Relaxed structures: Sr4MoVO8

One point defect at a time was put into Sr4MoVO8: O vacancy (next to 1 V); Sr vacancy (site 2 of 2). The perfect cell has 28 atoms. Its lattice was held, and the atoms relaxed.

Sr4MoVO8 (Cmmm), spin-polarized, relaxed in r2SCAN+D3(BJ)-ATM:
{"group": "Cmmm", "cell": {"a": 5.459, "b": 12.731, "c": 5.455}, "sites": [["Mo", "2c", 0, 0.5, 0.5], ["O", "4i", 0, 0.1598, 0], ["O", "4j", 0, 0.3388, 0.5], ["O", "8o", 0.2486, 0, 0.2489], ["Sr", "4i", 0, 0.3516, 0], ["Sr", "4j", 0, 0.1464, 0.5], ["V", "2a", 0, 0, 0]]}

A neutral O vacancy (next to 1 V) in Sr4MoVO8 (Cmmm), 28-atom cell, spin-polarized, relaxed in r2SCAN:
27
Lattice="-2.7364 6.3813 0 5.4729 0 -5.4693 -5.4729 0 -5.4693" pbc="T T T"
O -1.343 0.032 -9.595
Mo -2.737 0.017 -8.207
O -2.737 2.067 -8.212
O 0.001 4.313 -8.217
Sr -2.737 4.508 -8.181
Sr 0 1.856 -8.096
O -4.127 0.042 -6.811
O -1.356 0 -6.821
O -1.385 6.37 -6.822
Sr -2.629 1.872 -5.469
Sr 2.627 1.859 -5.469
O 0.005 2.08 -5.469
O -2.754 4.298 -5.469
O 2.754 4.299 -5.469
Sr -0.022 4.523 -5.469
Sr -5.449 4.604 -5.469
V 2.734 6.246 -5.469
V -2.734 6.342 -5.469
O -4.127 0.042 -4.127
O -1.356 0 -4.118
O -1.385 6.37 -4.116
Sr 0 1.856 -2.843
Sr -2.737 4.508 -2.757
Mo -2.737 0.017 -2.731
O -2.737 2.067 -2.727
O 0.001 4.313 -2.721
O -1.343 0.032 -1.343

A neutral O vacancy (next to 1 V) in Sr4MoVO8 (Cmmm), 28-atom cell, spin-polarized, relaxed in PBEsol (doubtful):
27
Lattice="-2.7179 6.3191 0 5.4358 0 -5.4331 -5.4358 0 -5.4331" pbc="T T T"
O -1.329 0.028 -9.539
Mo -2.719 0.022 -8.154
O -2.716 2.059 -8.156
O 0.004 4.251 -8.163
Sr -2.72 4.468 -8.155
Sr 0 1.837 -8.051
O -4.105 0.037 -6.759
O -4.069 6.317 -6.779
O -1.37 6.305 -6.78
Sr 2.615 1.836 -5.433
Sr -2.615 1.859 -5.433
O 0.003 2.043 -5.433
O -2.735 4.272 -5.433
O 2.729 4.25 -5.433
Sr 0.008 4.477 -5.433
Sr -5.442 4.559 -5.433
V 2.714 6.231 -5.433
V -2.714 6.269 -5.433
O -4.105 0.037 -4.107
O -4.069 6.317 -4.087
O -1.37 6.305 -4.086
Sr 0 1.837 -2.815
Mo -2.719 0.022 -2.712
O -2.716 2.059 -2.711
O 0.004 4.251 -2.703
Sr -2.72 4.468 -2.711
O -1.329 0.028 -1.328

A neutral O vacancy (next to 1 V) in Sr4MoVO8 (Cmmm), 28-atom cell, spin-polarized, relaxed in r2SCAN+D3(BJ)-ATM:
27
Lattice="-2.7294 6.3656 0 5.4588 0 -5.4552 -5.4588 0 -5.4552" pbc="T T T"
O -1.34 0.032 -9.571
Mo -2.73 0.017 -8.186
O -2.73 2.066 -8.191
O 0.001 4.299 -8.198
Sr -2.73 4.497 -8.161
Sr 0 1.852 -8.077
O -4.116 0.044 -6.794
O -1.352 0 -6.803
O -1.381 6.353 -6.804
Sr -2.625 1.868 -5.455
Sr 2.622 1.855 -5.455
O 0.006 2.075 -5.455
O -2.749 4.285 -5.455
O 2.749 4.287 -5.455
Sr -0.021 4.51 -5.455
Sr -5.436 4.587 -5.455
V 2.727 6.233 -5.455
V -2.728 6.326 -5.455
O -4.116 0.044 -4.117
O -1.352 0 -4.107
O -1.381 6.353 -4.106
Sr 0 1.852 -2.833
Mo -2.73 0.017 -2.724
O -2.73 2.066 -2.719
O 0.001 4.299 -2.712
Sr -2.73 4.497 -2.749
O -1.34 0.032 -1.34

A neutral Sr vacancy (site 2 of 2) in Sr4MoVO8 (Cmmm), 28-atom cell, spin-polarized, relaxed in r2SCAN:
27
Lattice="-2.7364 6.3813 0 5.4729 0 -5.4693 -5.4729 0 -5.4693" pbc="T T T"
Mo -2.685 0.024 -8.204
Mo 2.676 0.054 -8.204
O -2.9 1.979 -8.204
Sr -2.729 4.53 -8.204
O -0.027 4.537 -8.204
O -1.397 0.024 -6.831
O 1.375 0.042 -6.816
O 1.358 6.335 -6.825
O -5.477 1.968 -5.661
V -5.482 0.064 -5.458
V -0.009 0.064 -5.481
Sr -2.727 1.885 -5.514
O -2.734 4.359 -5.514
Sr -5.476 4.457 -5.452
Sr -0.003 4.457 -5.487
Sr 2.746 1.885 -5.424
O 2.739 4.359 -5.425
O -0.004 1.968 -5.277
O -4.098 0.042 -4.123
O 4.076 0.024 -4.108
O -4.115 6.335 -4.113
O -1.348 6.316 -4.089
Sr 0.023 1.834 -2.735
O -2.561 1.962 -2.735
O 0.044 4.372 -2.735
Sr -2.754 4.526 -2.735
O -1.348 6.316 -1.38

A neutral Sr vacancy (site 2 of 2) in Sr4MoVO8 (Cmmm), 28-atom cell, spin-polarized, relaxed in PBEsol (doubtful):
27
Lattice="-2.7179 6.3191 0 5.4358 0 -5.4331 -5.4358 0 -5.4331" pbc="T T T"
Mo -2.672 0.01 -8.15
Mo 2.659 0.061 -8.15
O -2.886 1.962 -8.15
Sr -2.696 4.482 -8.15
O -0.042 4.457 -8.15
O -1.356 0.024 -6.764
O 1.343 0.062 -6.761
O 1.357 6.282 -6.769
O -5.429 1.942 -5.617
V -0.004 0.06 -5.455
Sr -2.712 1.863 -5.46
O -2.716 4.314 -5.48
Sr -0.002 4.416 -5.474
V -5.44 0.06 -5.412
Sr 2.724 1.863 -5.406
O 2.72 4.314 -5.386
Sr -5.438 4.416 -5.393
O 0.007 1.942 -5.249
O 4.08 0.024 -4.102
O -4.093 0.062 -4.106
O -1.36 6.241 -4.086
O -4.079 6.282 -4.097
Sr 0.011 1.815 -2.717
O -2.532 1.999 -2.717
O 0.058 4.32 -2.717
Sr -2.759 4.476 -2.717
O -1.36 6.241 -1.347

A neutral Sr vacancy (site 2 of 2) in Sr4MoVO8 (Cmmm), 28-atom cell, spin-polarized, relaxed in r2SCAN+D3(BJ)-ATM:
27
Lattice="-2.7294 6.3656 0 5.4588 0 -5.4552 -5.4588 0 -5.4552" pbc="T T T"
Mo -2.678 0.024 -8.183
Mo 2.669 0.054 -8.183
O -2.891 1.979 -8.183
Sr -2.721 4.513 -8.183
O -0.026 4.519 -8.183
O -1.39 0.024 -6.812
O 1.369 0.041 -6.799
O 1.355 6.321 -6.807
O -5.462 1.967 -5.644
V -0.01 0.064 -5.467
Sr -2.721 1.883 -5.499
O -2.727 4.347 -5.497
Sr -0.003 4.444 -5.475
V -5.468 0.064 -5.444
Sr 2.738 1.883 -5.412
O 2.732 4.347 -5.413
Sr -5.462 4.444 -5.436
O -0.003 1.967 -5.266
O -4.09 0.041 -4.112
O 4.069 0.024 -4.098
O -4.103 6.321 -4.103
O -1.346 6.301 -4.081
Sr 0.023 1.832 -2.728
O -2.556 1.962 -2.728
O 0.043 4.358 -2.728
Sr -2.748 4.51 -2.728
O -1.346 6.301 -1.374
